Relaxed structures from a DFT study of a Ge vacancy near the interface of SiO2 on relaxed Si0.75Ge0.25(001)

They can include metastable forms and reference structures, such as a clean host or a free molecule. Learned potentials proposed many of the starting structures, and made any amorphous part.

A periodic cell (Ge23H4O72Si112, charge -4), relaxed in r2SCAN:
211
Lattice="10.9898 0 0 0 10.9898 0 0.0872 0.6446 30.3031" pbc="T T T"
H 2.716 8.343 0.02
O 10.632 5.231 0.099
O 10.919 0.391 0.298
O 5.298 9.132 0.434
O 3.509 10.973 0.396
Ge 6.61 1.229 0.58
Ge 1.733 7.327 0.596
Si 4.711 4.726 0.725
Si 6.582 6.293 0.733
Si 9.876 10.218 0.83
Si 0.961 1.546 0.865
Si 9.51 4.379 0.926
Si 2.745 0.423 1.839
Si 5.793 8.251 1.756
Si 2.906 5.711 1.927
Si 5.597 2.937 1.976
Si 0.115 8.522 1.971
Si 8.213 0.226 2.093
Si 10.843 2.99 2.224
Si 8.215 5.695 2.273
Si 4.155 1.639 3.308
Si 1.471 4.362 3.312
Si 4.241 7.13 3.271
Si 6.937 9.686 3.308
Si 1.557 9.849 3.278
Si 9.695 7.166 3.367
Si 9.535 1.578 3.526
Si 6.944 4.189 3.506
Ge 0.075 0.162 4.714
Ge 5.526 0.164 4.653
Si 2.831 3.011 4.724
Ge 0.086 5.728 4.719
Ge 5.525 5.678 4.741
Si 2.879 8.484 4.689
Si 8.33 8.467 4.765
Si 8.289 2.939 4.935
Ge 1.454 1.615 6.113
Ge 1.506 7.115 6.137
Si 4.185 9.82 6.12
Ge 6.862 1.56 6.217
Si 4.156 4.344 6.191
Si 9.698 4.356 6.169
Ge 6.954 7.073 6.162
Si 9.677 9.806 6.155
Si 2.832 0.213 7.498
Si 8.307 0.174 7.527
Si 0.075 2.981 7.516
Si 8.314 5.659 7.548
Si 0.051 8.448 7.516
Si 5.507 8.454 7.516
Si 5.572 3.046 7.6
Si 2.889 5.77 7.585
Si 9.675 1.583 8.846
Si 1.483 4.334 8.849
Si 1.444 9.817 8.846
Si 4.165 1.63 8.866
Si 9.622 7.106 8.866
Si 6.959 9.755 8.851
Si 6.897 4.46 9.011
Si 4.332 7.037 9.012
Si 8.315 2.97 10.166
Ge 10.993 5.651 10.196
Si 2.832 8.439 10.167
Ge 5.537 11.16 10.198
Ge 11.016 11.155 10.238
Si 2.897 3.062 10.252
Si 8.101 8.255 10.268
Ge 6.217 6.409 10.887
Si 4.326 4.516 11.476
Si 9.537 9.698 11.481
Ge 1.484 1.647 11.587
Ge 6.945 1.612 11.603
Si 9.613 4.288 11.626
Ge 1.443 7.039 11.577
Si 4.159 9.77 11.597
Si 8.103 5.737 12.714
Si 5.51 8.235 12.767
Si 5.509 3.055 12.909
Si 2.808 5.58 12.942
Si 10.919 8.381 12.853
Si 8.296 11.106 12.923
Si 2.843 11.189 12.928
Si 0.037 2.965 12.98
Si 1.342 9.771 14.093
Si 9.552 6.922 14.166
Si 4.058 7.069 14.246
Si 6.89 9.638 14.156
Si 4.256 1.611 14.257
Si 9.634 1.568 14.272
Si 6.897 4.422 14.275
Si 1.43 4.277 14.391
Si 2.606 8.396 15.526
Si 8.248 2.994 15.568
Si 8.301 8.35 15.569
Ge 0.049 11.132 15.601
Ge 5.668 11.115 15.58
Si 2.806 2.827 15.716
Ge 11.001 5.731 15.731
Ge 5.45 5.811 15.721
Ge 3.716 10.13 16.653
Si 1.988 0.813 16.803
Si 10.075 9.318 16.784
Si 7.092 1.54 16.938
Si 0.832 7.684 16.916
Si 4.194 4.236 17.028
Ge 9.712 4.128 17.098
Si 6.868 7.238 17.082
H 10.714 3.094 17.634
O 8.311 0.973 17.944
O 7.494 6.146 18.132
H 3.897 9.747 18.119
Si 5.456 2.614 18.185
O 3.297 5.031 18.23
O 6.303 8.393 18.163
O 9.692 9.739 18.367
O 1.822 0.672 18.497
O 1.07 7.581 18.598
O 4.334 1.496 18.662
Si 8.709 5.388 18.866
Si 8.821 10.912 19.038
O 0.862 5.082 19.333
Si 2.898 1.485 19.382
Si 2.356 4.505 19.424
O 2.222 2.931 19.473
O 9.728 6.535 19.456
O 6.042 3.124 19.636
Si 0.34 6.584 19.625
Si 6.457 9.044 19.62
O 7.488 10.279 19.721
O 9.719 0.665 20.205
O 8.057 4.706 20.219
O 5.014 9.577 20.189
Si 6.604 4.184 20.68
O 6.975 7.959 20.742
O 5.527 5.386 20.842
O 3.171 1.014 20.911
O 2.938 4.913 20.883
O 3.785 7.37 20.888
O 0.726 6.915 21.175
Si 4.103 5.872 21.398
Si 4.202 8.846 21.381
Si 10.285 11.289 21.668
O 0.879 0.482 21.946
O 2.884 9.631 21.875
O 9.997 9.717 21.893
O 6.754 3.43 22.107
Si 2.464 11.188 22.091
Si 6.743 8.01 22.339
O 5.272 8.658 22.617
Si 0.433 6.628 22.722
O 9.493 1.139 22.807
O 6.884 6.521 22.933
O 4.064 5.843 23.018
O 10.923 5.137 23.131
O 7.838 8.906 23.108
O 10.129 7.479 23.157
Si 9.445 8.916 23.165
O 2.998 0.604 23.57
Si 6.361 3.084 23.621
O 1.753 6.964 23.615
O 5.013 2.219 23.739
Si 9.083 1.833 24.202
O 7.515 2.155 24.238
Si 3.107 6.316 24.233
O 9.926 3.176 24.393
Si 7.046 5.862 24.397
O 6.217 4.47 24.458
Si 10.048 4.769 24.45
Si 3.948 1.386 24.621
O 8.602 5.483 24.566
O 9.854 9.543 24.565
O 2.793 5.028 25.142
O 3.882 7.404 25.148
O 3.041 2.449 25.425
O 9.36 0.91 25.491
O 6.48 6.936 25.483
O 4.669 11.426 25.732
O 10.846 5.187 25.783
Si 10.053 10.491 25.817
O 0.658 10.67 26.008
Si 3.175 3.864 26.184
Si 5.12 7.515 26.198
O 5.221 9.059 26.681
O 4.629 4.059 26.854
O 9.403 9.834 27.141
Si 4.497 10.473 27.057
O 2.906 10.259 27.263
O 2.18 3.887 27.426
Si 10.591 5.145 27.378
Si 1.433 10.869 27.418
O 4.862 6.591 27.494
O 9.09 5.652 27.709
O 1.373 1.44 27.759
O 10.734 3.616 27.946
Si 5.158 5.072 28.009
O 0.687 6.164 28.026
O 6.731 4.726 28.101
Si 1.194 2.95 28.278
O 0.63 10.025 28.529
O 5.055 11.093 28.452
Si 10.063 9.538 28.597
Si 7.965 5.444 28.86
O 10.11 7.984 28.965
O 4.451 4.909 29.444
Si 0.341 6.98 29.407
O 7.389 6.83 29.497
H 7.39 2.383 29.624
O 9.252 10.34 29.723
O 1.565 3.014 29.829
O 8.574 4.489 30.026
Si 5.076 11.24 30.12

A periodic cell (Ge23H4O72Si112, charge -3, net moment 1 μB), relaxed in r2SCAN:
211
Lattice="10.9898 0 0 0 10.9898 0 0.0872 0.6446 30.3031" pbc="T T T"
H 2.721 8.338 0.03
O 10.632 5.232 0.113
O 10.92 0.379 0.299
O 5.294 9.122 0.431
O 3.507 10.958 0.389
Ge 6.609 1.215 0.571
Ge 1.731 7.319 0.585
Si 4.706 4.715 0.724
Si 6.58 6.277 0.736
Si 9.874 10.205 0.816
Si 0.96 1.538 0.855
Si 9.507 4.367 0.917
Si 5.785 8.239 1.747
Si 2.741 0.407 1.826
Si 2.894 5.701 1.919
Si 5.596 2.919 1.967
Si 0.113 8.509 1.959
Si 8.211 0.213 2.079
Si 10.833 2.974 2.212
Si 8.213 5.675 2.273
Si 4.152 1.616 3.294
Si 1.456 4.345 3.298
Si 4.234 7.113 3.259
Si 6.942 9.672 3.299
Si 1.551 9.834 3.268
Si 9.691 7.155 3.354
Si 9.533 1.56 3.514
Si 6.939 4.168 3.498
Ge 5.517 0.135 4.64
Ge 0.071 0.145 4.704
Si 2.812 2.98 4.697
Ge 0.071 5.711 4.706
Ge 5.52 5.66 4.723
Si 2.875 8.464 4.673
Si 8.337 8.459 4.757
Si 8.282 2.915 4.921
Ge 1.446 1.593 6.105
Si 4.139 4.31 6.145
Ge 1.483 7.109 6.11
Ge 6.955 7.056 6.132
Si 4.175 9.797 6.111
Ge 6.873 1.508 6.191
Si 9.69 4.332 6.156
Si 9.682 9.795 6.155
Si 2.821 0.183 7.488
Si 0.06 2.957 7.503
Si 5.529 2.97 7.533
Si 2.835 5.711 7.521
Si 8.325 5.67 7.527
Si 0.048 8.43 7.516
Si 5.539 8.453 7.493
Si 8.302 11.129 7.539
Si 9.665 1.574 8.845
Si 1.454 4.308 8.841
Si 4.159 1.579 8.861
Si 6.897 4.364 8.893
Si 4.246 7.039 8.886
Si 9.611 7.118 8.877
Si 6.988 9.705 8.886
Si 1.446 9.798 8.851
Si 2.856 3.004 10.223
Si 8.307 2.969 10.183
Ge 10.991 5.658 10.185
Si 2.843 8.425 10.189
Ge 5.559 11.134 10.198
Ge 11.009 11.143 10.242
Si 8.076 8.175 10.342
Ge 5.872 6.017 10.445
Si 4.251 4.421 11.495
Si 9.531 9.685 11.469
Ge 1.462 1.626 11.595
Ge 6.948 1.597 11.611
Si 9.561 4.363 11.619
Ge 1.436 7.036 11.583
Si 4.232 9.713 11.609
Si 8.081 5.872 12.775
Si 5.536 3.054 12.922
Si 5.623 8.224 12.871
Si 10.931 8.403 12.857
Si 8.32 11.11 12.929
Si 2.875 11.165 12.924
Si 11.002 3.003 12.976
Si 2.816 5.608 12.954
Si 1.361 9.776 14.1
Si 9.588 6.968 14.215
Si 6.926 9.689 14.222
Si 4.26 1.616 14.26
Si 9.637 1.586 14.278
Si 6.894 4.466 14.283
Si 4.089 7.079 14.272
Si 1.436 4.29 14.39
Si 2.623 8.409 15.537
Si 8.257 3.025 15.566
Si 8.325 8.384 15.618
Ge 0.064 11.144 15.596
Ge 5.68 11.163 15.61
Si 2.811 2.836 15.712
Ge 5.453 5.817 15.755
Ge 11.031 5.751 15.754
Ge 3.733 10.149 16.66
Si 1.998 0.824 16.804
Si 10.101 9.344 16.817
Si 0.855 7.708 16.942
Si 7.105 1.585 16.962
Si 4.192 4.243 17.041
Ge 9.725 4.15 17.105
Si 6.876 7.253 17.105
H 10.722 3.102 17.623
O 8.328 1 17.944
O 7.501 6.152 18.142
H 3.91 9.764 18.124
Si 5.455 2.63 18.212
O 3.28 5.045 18.218
O 6.301 8.404 18.175
O 9.725 9.783 18.39
O 1.826 0.683 18.491
O 1.086 7.59 18.616
O 4.337 1.502 18.665
Si 8.718 5.401 18.881
Si 8.829 10.944 19.052
O 0.861 5.092 19.341
Si 2.899 1.494 19.387
Si 2.356 4.516 19.426
O 2.225 2.941 19.461
O 9.736 6.552 19.461
Si 0.348 6.595 19.643
Si 6.459 9.064 19.632
O 6.029 3.139 19.662
O 7.488 10.301 19.707
O 9.711 0.702 20.222
O 8.064 4.705 20.22
O 5.015 9.594 20.195
Si 6.61 4.198 20.7
O 6.983 7.984 20.753
O 3.162 1.021 20.912
O 2.954 4.921 20.876
O 5.54 5.405 20.855
O 3.791 7.381 20.883
O 0.736 6.922 21.187
Si 4.109 5.886 21.402
Si 4.2 8.858 21.385
Si 10.279 11.303 21.681
O 2.877 9.638 21.872
O 9.985 9.728 21.881
O 0.874 0.491 21.954
O 6.768 3.442 22.123
Si 2.458 11.194 22.096
Si 6.742 8.026 22.35
O 5.268 8.669 22.621
Si 0.43 6.639 22.735
O 9.485 1.14 22.824
O 6.885 6.537 22.942
O 4.056 5.859 23.02
O 10.921 5.146 23.135
O 10.119 7.488 23.149
O 7.835 8.925 23.121
Si 9.443 8.93 23.16
O 3.001 0.608 23.57
Si 6.362 3.093 23.634
O 1.747 6.977 23.631
O 5.014 2.226 23.742
Si 9.08 1.839 24.219
Si 3.102 6.325 24.24
O 7.514 2.168 24.262
O 9.93 3.179 24.399
Si 7.046 5.87 24.402
O 6.21 4.482 24.464
Si 10.047 4.772 24.452
Si 3.949 1.391 24.62
O 8.6 5.484 24.57
O 9.871 9.559 24.552
O 2.789 5.032 25.143
O 3.882 7.406 25.158
O 3.039 2.45 25.427
O 9.361 0.915 25.507
O 6.484 6.94 25.494
O 4.668 11.429 25.732
O 10.846 5.19 25.785
Si 10.059 10.495 25.814
O 0.663 10.674 26.011
Si 3.17 3.866 26.181
Si 5.122 7.518 26.203
O 5.226 9.061 26.687
O 4.623 4.061 26.856
O 9.408 9.821 27.131
Si 4.499 10.473 27.051
O 2.91 10.258 27.273
O 2.176 3.887 27.426
Si 10.589 5.139 27.377
Si 1.436 10.865 27.42
O 4.864 6.595 27.504
O 9.09 5.652 27.713
O 1.375 1.434 27.773
O 10.731 3.612 27.95
Si 5.155 5.073 28.006
O 0.685 6.155 28.033
O 6.726 4.72 28.104
Si 1.193 2.947 28.275
O 5.061 11.094 28.449
O 0.631 10.016 28.531
Si 10.063 9.53 28.586
Si 7.962 5.438 28.856
O 10.106 7.979 28.971
O 4.452 4.907 29.448
Si 0.334 6.973 29.405
O 7.386 6.82 29.507
H 7.393 2.377 29.621
O 9.249 10.332 29.714
O 1.563 3.014 29.83
O 8.57 4.481 30.023
Si 5.073 11.229 30.109

A periodic cell (Ge23H4O72Si112, charge -2), relaxed in r2SCAN:
211
Lattice="10.9898 0 0 0 10.9898 0 0.0872 0.6446 30.3031" pbc="T T T"
H 2.695 8.3 0.073
O 10.58 5.232 0.155
O 10.892 0.325 0.323
O 5.274 9.074 0.432
O 3.484 10.899 0.401
Ge 6.576 1.162 0.584
Ge 1.695 7.274 0.595
Si 4.669 4.663 0.736
Si 0.935 1.491 0.848
Si 6.55 6.22 0.762
Si 9.844 10.149 0.826
Si 9.477 4.323 0.933
Si 2.711 0.351 1.826
Si 5.743 8.192 1.751
Si 2.85 5.651 1.93
Si 5.555 2.858 1.983
Si 0.078 8.452 1.977
Si 8.178 0.161 2.089
Si 10.807 2.922 2.214
Si 8.177 5.61 2.305
Si 4.111 1.546 3.314
Si 1.417 4.288 3.314
Si 4.188 7.062 3.27
Si 6.911 9.62 3.313
Si 1.513 9.786 3.28
Si 9.658 7.096 3.378
Si 9.503 1.511 3.518
Si 6.893 4.108 3.516
Si 2.763 2.913 4.707
Ge 0.023 5.642 4.735
Ge 5.471 5.602 4.733
Si 2.833 8.409 4.687
Ge 5.474 11.044 4.666
Ge 0.037 11.088 4.714
Si 8.298 8.4 4.775
Si 8.244 2.856 4.931
Ge 1.399 1.538 6.132
Si 4.096 4.241 6.147
Ge 1.444 7.046 6.12
Ge 6.912 6.991 6.143
Si 4.137 9.71 6.15
Ge 6.835 1.443 6.189
Si 9.641 4.261 6.192
Si 9.646 9.745 6.159
Si 5.466 2.883 7.532
Si 10.989 2.886 7.548
Si 2.767 5.613 7.526
Si 5.499 8.341 7.543
Si 0.026 8.39 7.515
Si 2.798 11.122 7.496
Si 8.269 11.087 7.537
Si 8.261 5.607 7.557
Si 1.437 9.745 8.844
Si 4.12 1.52 8.894
Si 9.582 1.521 8.893
Si 1.405 4.236 8.88
Si 6.871 4.223 8.916
Si 4.152 6.922 8.932
Si 9.624 7.021 8.863
Si 6.883 9.727 8.87
Ge 10.971 5.598 10.236
Si 2.814 8.389 10.218
Si 8.243 8.374 10.216
Ge 0.035 11.125 10.213
Si 2.786 2.909 10.261
Si 8.207 2.852 10.306
Si 5.462 5.486 10.344
Ge 5.536 11.14 10.269
Si 9.59 4.229 11.645
Ge 1.413 7.015 11.59
Ge 6.855 6.982 11.609
Si 9.627 9.732 11.551
Si 4.109 9.78 11.621
Ge 1.443 1.524 11.656
Ge 6.763 1.614 11.84
Si 4.133 4.077 11.828
Si 10.945 8.357 12.91
Si 8.366 11.162 12.912
Si 0.067 2.974 13.011
Si 2.787 5.635 12.979
Si 8.184 5.563 13.001
Si 5.512 8.438 12.973
Si 2.949 11.263 13.037
Si 5.077 2.57 13.692
Si 1.393 9.794 14.054
Si 7.027 9.778 14.24
Si 9.664 1.613 14.313
Si 9.596 6.947 14.292
Si 4.1 7.074 14.31
Si 1.461 4.335 14.417
Si 6.751 4.286 14.418
Ge 5.788 0.536 15.247
Si 3.096 2.981 15.454
Si 2.709 8.519 15.527
Ge 0.147 11.197 15.565
Si 8.342 3.073 15.651
Si 8.38 8.438 15.653
Ge 0.097 5.788 15.816
Ge 5.501 5.876 15.808
Ge 3.91 10.405 16.316
Si 2.169 0.998 16.555
Si 10.193 9.418 16.829
Si 7.153 1.595 16.941
Si 4.224 4.305 17.046
Si 0.956 7.785 16.957
Si 6.929 7.299 17.124
Ge 9.802 4.192 17.192
H 10.804 3.144 17.692
H 4.353 10.162 17.761
O 8.349 0.969 17.927
O 7.559 6.186 18.141
O 1.973 0.779 18.234
Si 5.543 2.705 18.187
O 6.319 8.43 18.174
O 3.296 5.013 18.26
O 9.763 9.792 18.4
O 1.166 7.638 18.624
O 4.395 1.659 18.718
Si 8.77 5.478 18.935
Si 8.841 10.941 19.06
Si 2.909 1.533 19.307
O 0.879 5.146 19.355
O 9.79 6.654 19.449
O 2.142 2.931 19.482
Si 2.345 4.501 19.455
O 6.236 3.215 19.58
Si 6.456 9.075 19.638
Si 0.401 6.66 19.655
O 7.499 10.301 19.717
O 9.715 0.715 20.223
O 4.991 9.579 20.168
O 8.124 4.842 20.306
Si 6.677 4.241 20.713
O 6.972 7.983 20.748
O 3.104 0.941 20.799
O 2.958 4.881 20.905
O 5.538 5.382 20.863
O 3.79 7.352 20.875
O 0.773 6.97 21.205
Si 4.11 5.863 21.414
Si 4.184 8.838 21.366
Si 10.27 11.304 21.685
O 2.858 9.611 21.855
O 9.961 9.73 21.87
O 0.863 0.48 21.963
Si 2.448 11.174 22.046
O 6.797 3.436 22.115
Si 6.726 8.023 22.346
O 5.252 8.667 22.605
Si 0.446 6.668 22.747
O 9.477 1.135 22.83
O 6.867 6.535 22.941
O 4.054 5.853 23.032
O 10.942 5.17 23.138
O 7.818 8.918 23.117
O 10.126 7.505 23.156
Si 9.425 8.935 23.154
O 3.027 0.619 23.5
Si 6.382 3.088 23.628
O 5.041 2.211 23.735
O 1.755 6.998 23.654
Si 9.098 1.847 24.224
O 7.533 2.178 24.278
Si 3.103 6.322 24.252
O 9.953 3.186 24.375
Si 10.055 4.779 24.439
Si 7.047 5.864 24.397
O 6.212 4.476 24.458
O 9.833 9.579 24.546
Si 3.953 1.379 24.587
O 8.604 5.483 24.552
O 2.772 5.029 25.152
O 3.893 7.388 25.177
O 3.042 2.44 25.393
O 9.399 0.94 25.522
O 6.496 6.922 25.507
O 4.634 11.403 25.717
O 10.83 5.184 25.795
Si 10.053 10.495 25.812
O 0.662 10.621 26.012
Si 3.157 3.846 26.167
Si 5.136 7.5 26.215
O 5.238 9.046 26.694
O 4.603 4.05 26.858
Si 4.487 10.447 27.038
O 9.393 9.825 27.133
O 2.905 10.207 27.286
O 2.162 3.841 27.416
Si 10.568 5.094 27.38
Si 1.431 10.816 27.42
O 4.879 6.582 27.524
O 9.071 5.606 27.737
O 1.372 1.387 27.772
O 10.712 3.561 27.938
Si 5.136 5.052 28.012
O 6.701 4.674 28.136
O 0.665 6.089 28.07
Si 1.177 2.901 28.259
O 5.041 11.069 28.448
O 0.618 9.983 28.541
Si 10.049 9.503 28.577
Si 7.942 5.389 28.874
O 10.086 7.947 28.95
Si 0.295 6.936 29.412
O 4.424 4.884 29.456
O 7.37 6.767 29.547
H 7.37 2.344 29.651
O 9.229 10.278 29.726
O 1.529 2.966 29.825
O 8.551 4.428 30.042
Si 5.047 11.18 30.101

A periodic cell (Ge23H4O72Si112, charge -1, net moment 1 μB), relaxed in r2SCAN:
211
Lattice="10.9898 0 0 0 10.9898 0 0.0872 0.6446 30.3031" pbc="T T T"
H 2.723 8.336 0.038
O 10.623 5.247 0.129
O 10.912 0.373 0.299
O 5.283 9.121 0.432
O 3.501 10.951 0.381
Ge 6.598 1.209 0.556
Ge 1.721 7.314 0.56
Si 4.687 4.703 0.713
Si 6.564 6.263 0.728
Si 0.952 1.536 0.835
Si 9.861 10.195 0.788
Si 9.499 4.362 0.903
Si 5.764 8.229 1.734
Si 2.731 0.401 1.804
Si 2.871 5.694 1.902
Si 0.102 8.498 1.933
Si 5.582 2.906 1.954
Si 8.199 0.206 2.057
Si 10.822 2.966 2.195
Si 8.199 5.66 2.266
Si 4.207 7.104 3.246
Si 1.532 9.83 3.242
Si 4.137 1.602 3.28
Si 1.438 4.333 3.282
Si 9.679 7.147 3.33
Si 6.935 9.665 3.281
Si 9.523 1.551 3.489
Si 6.92 4.159 3.482
Ge 5.495 0.104 4.62
Si 2.853 8.465 4.649
Ge 0.058 0.138 4.678
Si 2.787 2.961 4.675
Ge 0.041 5.696 4.684
Ge 5.5 5.652 4.701
Si 8.331 8.453 4.734
Si 8.274 2.907 4.893
Ge 6.869 1.481 6.135
Ge 1.422 1.573 6.09
Si 4.118 4.296 6.106
Si 9.67 4.318 6.146
Ge 1.448 7.108 6.066
Ge 6.946 7.053 6.099
Si 4.152 9.778 6.104
Si 9.673 9.788 6.131
Si 2.804 0.172 7.474
Si 0.042 2.943 7.49
Si 5.501 2.916 7.459
Si 2.776 5.69 7.455
Si 8.296 5.668 7.507
Si 0.043 8.435 7.497
Si 5.526 8.422 7.474
Si 8.303 11.138 7.504
Si 4.109 1.609 8.829
Si 9.642 1.571 8.84
Si 1.457 4.282 8.811
Si 6.872 4.301 8.82
Si 4.192 6.994 8.829
Si 1.448 9.774 8.848
Si 6.912 9.783 8.835
Si 9.648 7.065 8.852
Si 8.266 2.958 10.188
Si 3.025 3.196 10.2
Si 5.293 5.402 10.199
Ge 0.041 5.624 10.198
Si 2.842 8.382 10.198
Si 8.226 8.396 10.199
Ge 0.081 11.202 10.22
Ge 5.507 11.202 10.195
Ge 1.561 1.73 11.54
Ge 6.763 6.926 11.486
Si 9.616 9.777 11.525
Ge 6.764 1.764 11.635
Si 9.627 4.271 11.607
Ge 1.599 6.856 11.613
Si 4.161 9.784 11.585
Si 8.223 5.657 12.91
Si 11.017 8.343 12.857
Si 5.489 8.375 12.944
Si 2.846 11.222 12.92
Si 8.264 11.213 12.935
Si 0.069 2.971 12.983
Si 5.199 3.359 12.983
Si 3.087 5.296 13.039
Si 1.371 9.792 14.097
Si 9.63 6.987 14.237
Si 6.948 9.738 14.235
Si 9.652 1.604 14.294
Si 4.205 1.667 14.289
Si 4.087 7.009 14.314
Si 1.46 4.245 14.444
Si 6.819 4.444 14.369
Si 2.625 8.414 15.52
Si 8.257 3.021 15.592
Si 8.327 8.39 15.616
Ge 0.065 11.135 15.607
Ge 5.662 11.19 15.598
Si 2.778 2.807 15.807
Ge 11.033 5.737 15.766
Ge 5.473 5.851 15.848
Ge 3.744 10.138 16.665
Si 10.103 9.342 16.828
Si 1.995 0.792 16.859
Si 0.862 7.703 16.942
Si 7.101 1.572 16.975
Si 4.193 4.238 17.09
Ge 9.718 4.156 17.14
Si 6.896 7.285 17.151
H 10.719 3.094 17.616
O 8.339 0.968 17.909
H 3.967 9.721 18.11
O 3.284 5.06 18.237
O 7.533 6.178 18.157
O 6.339 8.451 18.186
Si 5.463 2.615 18.253
O 9.705 9.762 18.388
O 1.842 0.641 18.532
O 1.107 7.581 18.596
O 4.343 1.488 18.691
Si 8.732 5.425 18.923
Si 8.833 10.945 19.061
O 0.864 5.094 19.332
Si 2.902 1.487 19.422
O 2.228 2.937 19.422
Si 2.356 4.513 19.443
O 9.761 6.574 19.462
O 6.095 3.121 19.666
Si 0.373 6.602 19.654
Si 6.466 9.089 19.665
O 7.485 10.336 19.725
O 9.735 0.715 20.195
O 8.075 4.726 20.246
O 5.006 9.597 20.193
Si 6.623 4.196 20.726
O 5.531 5.384 20.837
O 6.992 8.001 20.766
O 3.155 1.045 20.948
O 2.954 4.907 20.888
O 3.802 7.373 20.879
O 0.772 6.932 21.184
Si 4.112 5.879 21.411
Si 4.195 8.854 21.39
Si 10.27 11.306 21.674
O 9.943 9.734 21.843
O 2.869 9.637 21.856
O 0.864 0.475 21.96
O 6.772 3.441 22.141
Si 2.448 11.187 22.117
Si 6.739 8.029 22.369
O 5.265 8.678 22.622
Si 0.447 6.651 22.736
O 9.464 1.147 22.8
O 6.863 6.531 22.938
O 4.061 5.856 23.024
O 10.937 5.159 23.127
O 10.128 7.5 23.118
O 7.835 8.915 23.146
Si 9.444 8.937 23.145
O 2.997 0.59 23.586
O 1.76 6.993 23.63
O 5.007 2.226 23.746
Si 6.361 3.086 23.655
Si 9.078 1.841 24.207
Si 3.107 6.328 24.245
O 7.51 2.154 24.274
O 9.922 3.186 24.36
Si 10.048 4.776 24.433
Si 7.048 5.869 24.403
O 6.217 4.479 24.478
O 8.607 5.499 24.548
O 9.915 9.583 24.513
Si 3.944 1.388 24.627
O 2.781 5.034 25.14
O 3.893 7.405 25.161
O 3.026 2.446 25.425
O 9.391 0.924 25.491
O 6.493 6.938 25.498
O 4.665 11.429 25.738
O 10.839 5.178 25.777
Si 10.083 10.5 25.792
O 0.684 10.671 26.01
Si 3.158 3.864 26.174
Si 5.132 7.517 26.206
O 5.236 9.059 26.692
O 4.61 4.058 26.854
Si 4.503 10.467 27.049
O 9.419 9.814 27.101
O 2.919 10.249 27.298
O 2.163 3.887 27.419
Si 10.577 5.124 27.364
Si 1.444 10.857 27.424
O 4.869 6.595 27.509
O 9.08 5.644 27.709
O 1.378 1.423 27.79
O 10.717 3.6 27.947
Si 5.143 5.069 27.998
O 0.67 6.139 28.032
O 6.712 4.706 28.115
Si 1.184 2.942 28.263
O 5.072 11.093 28.447
O 0.628 10.006 28.53
Si 10.059 9.525 28.559
Si 7.952 5.429 28.846
O 10.091 7.977 28.965
O 4.437 4.904 29.445
Si 0.315 6.968 29.388
O 7.377 6.81 29.513
H 7.39 2.385 29.621
O 9.24 10.328 29.691
O 1.55 3.022 29.825
O 8.564 4.475 30.019
Si 5.067 11.224 30.093
